Relaxed structures from a DFT study of Ru(EtCp)2 adsorbed on β-Si3N4(0001) with 6.0 F and 6.0 NH per nm²

They can include metastable forms and reference structures, such as a clean host or a free molecule. Learned potentials proposed many of the starting structures, and made any amorphous part.

A slab (C14F9H45N60RuSi45), relaxed in r2SCAN+rVV10 with the first 60 atoms held:
174
Lattice="13.1581 0 0 -6.5791 11.3953 0 0 0 32" pbc="T T F"
H 10.907 0.976 5
H 6.859 1.361 5
H 1.971 1.461 5
H 4.328 4.775 5
H 0.28 5.159 5
H 8.55 5.26 5
H -2.251 8.573 5
H 6.859 8.957 5
H 1.971 9.058 5
H 4.546 1.866 5.36
H -0.657 2.727 5.36
H 9.268 3.005 5.359
H -2.033 5.664 5.36
H 5.922 6.525 5.36
H 2.689 6.803 5.359
H 4.546 9.463 5.36
H -0.657 10.323 5.36
H -3.89 10.602 5.359
N 8.772 0 6.197
Si 10.487 0.212 6.197
Si 7.731 1.379 6.197
Si 1.52 2.207 6.197
N -0.203 2.392 6.197
N 4.609 2.426 6.197
N 8.752 2.779 6.197
N 2.193 3.798 6.197
Si 3.908 4.011 6.197
Si 1.152 5.177 6.197
Si 8.099 6.006 6.197
N -1.97 6.225 6.197
N 6.376 6.191 6.197
N 2.173 6.577 6.197
N -4.386 7.597 6.197
Si -2.672 7.809 6.197
Si 7.731 8.975 6.197
Si 1.52 9.804 6.197
N -0.203 9.989 6.197
N 4.609 10.023 6.197
N -4.406 10.375 6.197
N 4.386 0 7.649
N 10.985 1.02 7.649
N 1.97 1.372 7.649
N 6.782 1.406 7.649
Si 5.059 1.591 7.649
Si -1.152 2.42 7.649
Si 9.251 3.586 7.649
N -2.193 3.799 7.649
N 4.406 4.818 7.649
N 0.203 5.205 7.649
N 8.549 5.171 7.649
Si -1.52 5.389 7.649
Si 5.427 6.218 7.649
Si 2.672 7.384 7.649
N 4.386 7.597 7.649
N -2.173 8.617 7.649
N 1.97 8.969 7.649
N 6.782 9.003 7.649
Si 5.059 9.188 7.649
Si -1.152 10.017 7.649
Si -3.908 11.183 7.649
N 8.772 0 9.103
Si 10.488 0.202 9.091
Si 7.739 1.386 9.093
Si 1.51 2.211 9.091
N -0.218 2.387 9.105
N 4.622 2.416 9.105
N 8.757 2.795 9.106
N 2.194 3.798 9.102
Si 3.91 4 9.093
Si 1.161 5.184 9.088
Si 8.089 6.009 9.093
N -1.959 6.213 9.107
N 6.36 6.185 9.105
N 2.177 6.592 9.104
N 8.771 7.596 9.104
Si -2.67 7.798 9.092
Si 7.738 8.982 9.092
Si 1.509 9.808 9.092
N -0.219 9.983 9.105
N 4.62 10.013 9.104
N -4.404 10.39 9.103
N 10.948 1.03 10.534
N 2 1.397 10.532
N 6.793 1.371 10.536
N 4.371 4.827 10.537
N 0.214 5.166 10.528
N 8.575 5.197 10.537
N -2.214 8.628 10.534
N 1.993 8.994 10.535
N 6.791 8.968 10.536
Si 5.078 1.588 10.57
Si -1.16 2.405 10.574
Si 9.246 3.601 10.575
Si -1.502 5.39 10.578
Si 5.416 6.206 10.571
Si 2.662 7.399 10.573
Si 5.074 9.187 10.572
Si -1.164 10.002 10.571
Si -3.913 11.197 10.569
N 4.386 0 10.673
N -2.19 3.799 10.681
N 4.384 7.597 10.677
N -0.135 2.339 11.947
N 4.62 2.5 11.947
N 8.686 2.745 11.95
N 6.437 6.152 11.946
N 2.103 6.54 11.948
N -0.144 9.944 11.947
N 4.611 10.1 11.947
N -4.474 10.341 11.944
Si 10.459 0.232 11.977
Si 7.725 1.352 11.983
Si 1.553 2.212 11.978
Si 3.891 4.026 11.981
Si 1.152 5.138 11.965
Si 8.124 6.016 11.98
N -1.955 6.309 11.953
Si -2.697 7.83 11.98
Si 7.724 8.947 11.981
Si 1.543 9.816 11.978
N 8.768 0 12.129
N 2.199 3.792 12.129
N 8.77 7.597 12.133
H 4.649 1.978 12.813
H -0.6 2.563 12.819
H 9.132 3.02 12.818
H -1.888 5.817 12.838
H 5.972 6.401 12.81
H 2.561 6.803 12.813
H 4.631 9.576 12.813
H -0.607 10.185 12.814
H -4.029 10.622 12.809
F 10.909 1.086 13.245
F 2.07 1.393 13.246
F 0.173 5.087 13.218
F -2.246 8.689 13.246
F 2.043 8.996 13.25
F 6.764 1.324 13.255
F 4.343 4.869 13.258
F 8.618 5.196 13.254
F 6.767 8.924 13.256
H -1.941 3.996 14.193
H -0.157 7.284 14.322
H 0.608 3.116 14.853
H 1.894 5.463 14.967
H 12.474 0.949 15.061
H 2.935 7.778 15.097
C -2 4.028 15.273
C -0.241 7.245 15.398
H 4.084 6.499 15.54
H 0.989 0.741 15.588
H 9.196 5.043 15.642
C 0.049 1.248 15.81
C 0.24 2.767 15.822
C 3.156 6.997 15.827
H -2.16 8.328 15.79
C 2.005 5.993 15.918
C 10.084 4.578 16.038
C -1.014 3.501 16.171
C -1.301 7.804 16.176
C 0.706 6.635 16.285
H 1.017 3.029 16.547
Ru -1.222 5.643 16.517
H 2.247 5.227 16.661
H -0.308 0.9 16.781
H 3.317 7.49 16.787
C 10.395 4.39 17.419
C -1.502 3.727 17.499
C 0.218 6.834 17.619
C -1.016 7.549 17.552
H 9.782 4.694 18.253
H -0.991 3.44 18.407
H -1.625 7.846 18.392
H 0.709 6.495 18.519

A slab (C14F9H45N60RuSi45), relaxed in r2SCAN+rVV10 with the first 60 atoms held:
174
Lattice="13.1581 0 0 -6.5791 11.3953 0 0 0 32" pbc="T T F"
H 10.907 0.976 5
H 6.859 1.361 5
H 1.971 1.461 5
H 4.328 4.775 5
H 0.28 5.159 5
H 8.55 5.26 5
H -2.251 8.573 5
H 6.859 8.957 5
H 1.971 9.058 5
H 4.546 1.866 5.36
H -0.657 2.727 5.36
H 9.268 3.005 5.359
H -2.033 5.664 5.36
H 5.922 6.525 5.36
H 2.689 6.803 5.359
H 4.546 9.463 5.36
H -0.657 10.323 5.36
H -3.89 10.602 5.359
N 8.772 0 6.197
Si 10.487 0.212 6.197
Si 7.731 1.379 6.197
Si 1.52 2.207 6.197
N -0.203 2.392 6.197
N 4.609 2.426 6.197
N 8.752 2.779 6.197
N 2.193 3.798 6.197
Si 3.908 4.011 6.197
Si 1.152 5.177 6.197
Si 8.099 6.006 6.197
N -1.97 6.225 6.197
N 6.376 6.191 6.197
N 2.173 6.577 6.197
N -4.386 7.597 6.197
Si -2.672 7.809 6.197
Si 7.731 8.975 6.197
Si 1.52 9.804 6.197
N -0.203 9.989 6.197
N 4.609 10.023 6.197
N -4.406 10.375 6.197
N 4.386 0 7.649
N 10.985 1.02 7.649
N 1.97 1.372 7.649
N 6.782 1.406 7.649
Si 5.059 1.591 7.649
Si -1.152 2.42 7.649
Si 9.251 3.586 7.649
N -2.193 3.799 7.649
N 4.406 4.818 7.649
N 0.203 5.205 7.649
N 8.549 5.171 7.649
Si -1.52 5.389 7.649
Si 5.427 6.218 7.649
Si 2.672 7.384 7.649
N 4.386 7.597 7.649
N -2.173 8.617 7.649
N 1.97 8.969 7.649
N 6.782 9.003 7.649
Si 5.059 9.188 7.649
Si -1.152 10.017 7.649
Si -3.908 11.183 7.649
N 8.772 0 9.104
Si 10.488 0.202 9.092
Si 7.739 1.385 9.089
Si 1.51 2.21 9.093
N -0.219 2.386 9.104
N 4.62 2.416 9.102
N 8.755 2.794 9.104
N 2.192 3.798 9.105
Si 3.909 4 9.091
Si 1.159 5.184 9.092
Si 8.089 6.01 9.093
N -1.959 6.214 9.103
N 6.361 6.186 9.104
N 2.176 6.592 9.104
N -4.386 7.597 9.104
Si -2.67 7.8 9.092
Si 7.739 8.983 9.094
Si 1.509 9.808 9.092
N -0.22 9.984 9.107
N 4.622 10.013 9.105
N -4.403 10.392 9.107
N 10.947 1.028 10.537
N 1.993 1.4 10.539
N 6.791 1.37 10.528
N 4.37 4.829 10.533
N 0.212 5.17 10.536
N 8.573 5.197 10.537
N -2.208 8.625 10.536
N 1.996 8.996 10.534
N 6.794 8.968 10.538
Si 5.074 1.59 10.569
Si -1.165 2.406 10.57
Si 9.241 3.601 10.572
Si -1.505 5.384 10.568
Si 5.417 6.206 10.57
Si 2.665 7.401 10.57
Si 5.078 9.186 10.572
Si -1.162 10.004 10.577
Si -3.916 11.199 10.577
N 4.385 0.001 10.679
N 10.962 3.797 10.67
N 4.386 7.597 10.674
N -0.146 2.357 11.944
N 4.606 2.505 11.94
N 8.68 2.743 11.945
N 6.439 6.152 11.945
N -1.972 6.292 11.941
N 2.106 6.544 11.944
N 4.613 10.098 11.947
Si 10.464 0.23 11.982
Si 7.722 1.347 11.972
Si 1.541 2.221 11.982
Si 3.882 4.034 11.978
Si 1.144 5.152 11.982
Si 8.125 6.017 11.982
Si -2.693 7.823 11.977
Si 7.727 8.949 11.985
Si 1.546 9.812 11.979
N -0.14 9.947 11.951
N -4.473 10.343 11.953
N 8.771 -0.001 12.136
N 2.19 3.802 12.136
N -4.385 7.597 12.137
H 4.592 1.972 12.801
H -0.613 2.587 12.813
H 9.104 3.033 12.819
H -1.946 5.77 12.809
H 5.973 6.4 12.809
H 2.553 6.823 12.809
H 4.643 9.576 12.815
H -0.592 10.181 12.829
H -4.062 10.646 12.83
F 6.743 1.313 13.225
F 4.341 4.893 13.242
F -2.214 8.652 13.249
F 2.054 8.99 13.249
F 10.922 1.07 13.258
F 2.031 1.405 13.258
F 0.187 5.133 13.257
F 8.621 5.196 13.258
F 6.766 8.92 13.256
H 4.425 0.037 13.956
H 5.316 2.594 14.706
H 1.51 11.084 14.858
C 4.213 0.026 15.018
H 3.623 2.956 14.993
H 9.077 1.859 15.086
H 7.448 2.496 15.33
H -2.946 9.288 15.397
C 4.536 2.576 15.472
H 0.564 8.664 15.567
C 8.43 2.389 15.79
C -2.797 10.287 15.775
C 1.171 10.802 15.843
C 4.286 1.162 15.89
H 8.849 3.384 15.945
H 5.159 4.504 16.226
C 0.675 9.516 16.22
C 4.924 3.51 16.609
Ru -0.894 10.986 16.556
C 7.748 0.256 16.994
C 8.334 1.629 17.107
H 5.799 3.13 17.138
C -2.976 10.712 17.125
C 3.915 0.708 17.195
H 4.113 3.615 17.332
H 9.339 1.531 17.538
C 0.357 9.563 17.612
H 7.755 2.205 17.834
H -3.29 10.089 17.948
H 3.872 1.318 18.084
C 0.653 10.878 18.084
H -0.043 8.751 18.2
H 0.532 11.232 19.097

A slab (C14F9H45N60RuSi45), relaxed in r2SCAN+rVV10 with the first 60 atoms held:
174
Lattice="13.1581 0 0 -6.5791 11.3953 0 0 0 32" pbc="T T F"
H 10.907 0.976 5
H 6.859 1.361 5
H 1.971 1.461 5
H 4.328 4.775 5
H 0.28 5.159 5
H 8.55 5.26 5
H -2.251 8.573 5
H 6.859 8.957 5
H 1.971 9.058 5
H 4.546 1.866 5.36
H -0.657 2.727 5.36
H 9.268 3.005 5.359
H -2.033 5.664 5.36
H 5.922 6.525 5.36
H 2.689 6.803 5.359
H 4.546 9.463 5.36
H -0.657 10.323 5.36
H -3.89 10.602 5.359
N 8.772 0 6.197
Si 10.487 0.212 6.197
Si 7.731 1.379 6.197
Si 1.52 2.207 6.197
N -0.203 2.392 6.197
N 4.609 2.426 6.197
N 8.752 2.779 6.197
N 2.193 3.798 6.197
Si 3.908 4.011 6.197
Si 1.152 5.177 6.197
Si 8.099 6.006 6.197
N -1.97 6.225 6.197
N 6.376 6.191 6.197
N 2.173 6.577 6.197
N -4.386 7.597 6.197
Si -2.672 7.809 6.197
Si 7.731 8.975 6.197
Si 1.52 9.804 6.197
N -0.203 9.989 6.197
N 4.609 10.023 6.197
N -4.406 10.375 6.197
N 4.386 0 7.649
N 10.985 1.02 7.649
N 1.97 1.372 7.649
N 6.782 1.406 7.649
Si 5.059 1.591 7.649
Si -1.152 2.42 7.649
Si 9.251 3.586 7.649
N -2.193 3.799 7.649
N 4.406 4.818 7.649
N 0.203 5.205 7.649
N 8.549 5.171 7.649
Si -1.52 5.389 7.649
Si 5.427 6.218 7.649
Si 2.672 7.384 7.649
N 4.386 7.597 7.649
N -2.173 8.617 7.649
N 1.97 8.969 7.649
N 6.782 9.003 7.649
Si 5.059 9.188 7.649
Si -1.152 10.017 7.649
Si -3.908 11.183 7.649
N 8.772 -0.001 9.104
Si 10.488 0.202 9.092
Si 7.739 1.385 9.091
Si 1.509 2.212 9.092
N -0.22 2.388 9.105
N 4.621 2.416 9.104
N 8.756 2.793 9.106
N 2.192 3.799 9.103
Si 3.908 4 9.091
Si 1.159 5.184 9.093
Si 8.089 6.011 9.088
N -1.959 6.214 9.104
N 6.36 6.186 9.104
N 2.176 6.592 9.104
N -4.386 7.598 9.104
Si -2.669 7.8 9.092
Si 7.739 8.983 9.092
Si 1.51 9.807 9.092
N -0.218 9.984 9.104
N 4.621 10.013 9.104
N -4.403 10.392 9.104
N 10.948 1.03 10.535
N 1.995 1.4 10.536
N 6.791 1.366 10.532
N 4.369 4.828 10.533
N 0.211 5.17 10.535
N 8.575 5.198 10.528
N -2.208 8.628 10.535
N 1.997 8.994 10.535
N 6.793 8.969 10.536
Si 5.077 1.592 10.572
Si -1.164 2.408 10.573
Si 9.24 3.601 10.575
Si -1.506 5.388 10.572
Si 5.418 6.203 10.572
Si 2.665 7.398 10.572
Si 5.076 9.185 10.571
Si -1.161 10.005 10.57
Si -3.914 11.201 10.57
N 4.386 0.003 10.676
N 10.962 3.799 10.678
N 4.387 7.595 10.676
N -0.143 2.351 11.947
N 4.617 2.509 11.947
N 8.671 2.747 11.95
N 6.443 6.147 11.947
N -1.968 6.303 11.944
N 2.104 6.542 11.945
N -0.138 9.947 11.944
N 4.612 10.096 11.945
N -4.472 10.345 11.945
Si 10.466 0.23 11.979
Si 7.724 1.345 11.977
Si 1.544 2.217 11.982
Si 3.879 4.033 11.977
Si 1.143 5.148 11.981
Si 8.132 6.022 11.967
Si -2.692 7.832 11.982
Si 7.727 8.952 11.98
Si 1.548 9.812 11.98
N 2.189 3.798 12.129
N -4.385 7.602 12.134
N 2.195 11.394 12.134
H 4.632 1.986 12.814
H -0.608 2.585 12.816
H 9.065 3.052 12.833
H -1.97 5.776 12.809
H 5.984 6.416 12.81
H 2.552 6.818 12.81
H 4.629 9.569 12.81
H -0.604 10.192 12.809
H -4.031 10.629 12.811
F 6.75 1.3 13.239
F 4.325 4.896 13.24
F 8.66 5.189 13.218
F 10.931 1.07 13.251
F 2.049 1.399 13.252
F 0.183 5.122 13.253
F -2.236 8.684 13.25
F 6.769 8.929 13.254
F 2.049 8.995 13.255
H 6.66 3.939 14.166
H 10.409 3.727 14.71
H 7.427 6.512 14.904
H 4.905 6.692 14.938
H -1.642 5.939 15.024
H -3.372 6.326 15.1
C 6.553 3.871 15.238
H 9.724 1.222 15.443
H 5.668 8.193 15.499
H 6.083 1.705 15.56
C -2.428 6.382 15.643
C 10.18 3.399 15.714
C 5.523 7.135 15.723
C 6.867 6.407 15.836
H -2.176 7.434 15.782
C 6.236 2.688 15.974
C 9.819 2.071 16.102
C 6.688 4.959 16.162
Ru 8.185 3.424 16.615
H 7.474 6.883 16.612
H 4.962 7.054 16.656
C 10.211 4.228 16.883
C -2.526 5.662 16.981
C 6.178 3.034 17.358
C 9.628 2.068 17.516
C 6.456 4.43 17.472
H -1.55 5.701 17.48
H -3.221 6.191 17.64
C 9.863 3.393 17.993
H 9.351 1.215 18.116
H 5.965 2.359 18.173
H 6.484 5 18.389
H 9.805 3.717 19.022

A slab (C14F9H45N60RuSi45), relaxed in r2SCAN+rVV10 with the first 60 atoms held:
174
Lattice="13.1581 0 0 -6.5791 11.3953 0 0 0 32" pbc="T T F"
H 10.907 0.976 5
H 6.859 1.361 5
H 1.971 1.461 5
H 4.328 4.775 5
H 0.28 5.159 5
H 8.55 5.26 5
H -2.251 8.573 5
H 6.859 8.957 5
H 1.971 9.058 5
H 4.546 1.866 5.36
H -0.657 2.727 5.36
H 9.268 3.005 5.359
H -2.033 5.664 5.36
H 5.922 6.525 5.36
H 2.689 6.803 5.359
H 4.546 9.463 5.36
H -0.657 10.323 5.36
H -3.89 10.602 5.359
N 8.772 0 6.197
Si 10.487 0.212 6.197
Si 7.731 1.379 6.197
Si 1.52 2.207 6.197
N -0.203 2.392 6.197
N 4.609 2.426 6.197
N 8.752 2.779 6.197
N 2.193 3.798 6.197
Si 3.908 4.011 6.197
Si 1.152 5.177 6.197
Si 8.099 6.006 6.197
N -1.97 6.225 6.197
N 6.376 6.191 6.197
N 2.173 6.577 6.197
N -4.386 7.597 6.197
Si -2.672 7.809 6.197
Si 7.731 8.975 6.197
Si 1.52 9.804 6.197
N -0.203 9.989 6.197
N 4.609 10.023 6.197
N -4.406 10.375 6.197
N 4.386 0 7.649
N 10.985 1.02 7.649
N 1.97 1.372 7.649
N 6.782 1.406 7.649
Si 5.059 1.591 7.649
Si -1.152 2.42 7.649
Si 9.251 3.586 7.649
N -2.193 3.799 7.649
N 4.406 4.818 7.649
N 0.203 5.205 7.649
N 8.549 5.171 7.649
Si -1.52 5.389 7.649
Si 5.427 6.218 7.649
Si 2.672 7.384 7.649
N 4.386 7.597 7.649
N -2.173 8.617 7.649
N 1.97 8.969 7.649
N 6.782 9.003 7.649
Si 5.059 9.188 7.649
Si -1.152 10.017 7.649
Si -3.908 11.183 7.649
N 8.771 0 9.104
Si 10.488 0.202 9.092
Si 7.738 1.385 9.091
Si 1.51 2.211 9.091
N -0.218 2.386 9.104
N 4.62 2.415 9.106
N 8.755 2.794 9.103
N 2.192 3.798 9.103
Si 3.908 3.999 9.09
Si 1.16 5.185 9.092
Si 8.089 6.01 9.092
N -1.958 6.216 9.104
N 6.361 6.185 9.104
N 2.176 6.593 9.105
N -4.386 7.597 9.103
Si -2.67 7.8 9.093
Si 7.739 8.982 9.091
Si 1.509 9.808 9.093
N -0.22 9.984 9.107
N 4.62 10.013 9.103
N -4.403 10.392 9.105
N 10.949 1.028 10.536
N 1.996 1.399 10.534
N 6.792 1.372 10.534
N 4.367 4.83 10.529
N 0.213 5.171 10.536
N 8.575 5.197 10.535
N -2.212 8.626 10.538
N 1.997 8.998 10.537
N 6.791 8.968 10.532
Si 5.075 1.59 10.576
Si -1.163 2.405 10.569
Si 9.247 3.603 10.568
Si -1.503 5.388 10.569
Si 5.416 6.205 10.569
Si 2.664 7.402 10.572
Si 5.075 9.186 10.57
Si -1.163 10.003 10.576
Si -3.916 11.197 10.575
N 4.384 0.001 10.68
N -2.191 3.799 10.669
N 4.385 7.597 10.674
N -0.141 2.351 11.944
N 8.694 2.744 11.94
N 6.438 6.147 11.944
N -1.97 6.296 11.944
N 2.104 6.546 11.948
N 4.61 10.098 11.944
N -4.479 10.34 11.95
Si 10.462 0.231 11.981
Si 7.729 1.355 11.976
Si 1.546 2.22 11.974
N 4.616 2.509 11.951
Si 3.882 4.034 11.972
Si 1.145 5.152 11.982
Si 8.124 6.014 11.981
Si -2.697 7.825 11.982
Si 7.721 8.943 11.979
Si 1.543 9.814 11.983
N -0.143 9.944 11.951
N 8.769 0.001 12.135
N 2.191 3.801 12.132
N 8.769 7.595 12.134
H 4.665 2.003 12.829
H -0.606 2.595 12.811
H 9.127 3.031 12.809
H -1.937 5.776 12.812
H 5.974 6.401 12.808
H 2.541 6.83 12.816
H 4.633 9.573 12.809
H -0.614 10.121 12.832
H -4.031 10.612 12.817
F 2.052 1.4 13.245
F 6.772 1.357 13.245
F 4.338 4.898 13.233
F 6.742 8.906 13.237
F 10.922 1.072 13.255
F 0.184 5.122 13.255
F 8.621 5.193 13.255
F -2.235 8.66 13.256
F 2.047 8.999 13.258
H 4.522 0.02 14.124
H 5.68 3.494 14.72
H 2.912 3.233 14.946
H -4.352 9.276 15.031
H 0.466 10.989 15.04
C -1.772 11.188 15.143
H 2.097 0.404 15.385
H 3.391 5.652 15.504
H 1.666 5.271 15.637
C -0.443 10.954 15.621
C 5.579 3.289 15.775
H 7.308 9.766 15.833
C -4.765 9.725 15.938
C 2.985 3.575 15.983
C 2.653 5.067 16.057
C -4.172 11.116 16.178
C -2.682 11.067 16.243
H 7.699 2.96 16.413
H 2.242 3.001 16.546
C 4.348 3.264 16.512
Ru 5.298 1.302 16.622
C 6.652 3.012 16.673
H -4.524 9.054 16.765
C -0.527 10.686 17.021
H 2.017 0.131 17.114
H 2.661 5.417 17.092
C -1.9 10.757 17.402
H 0.305 10.473 17.675
C 4.682 2.974 17.874
C 6.098 2.815 17.974
H -2.295 10.602 18.395
H 3.975 2.888 18.686
H 6.651 2.588 18.872
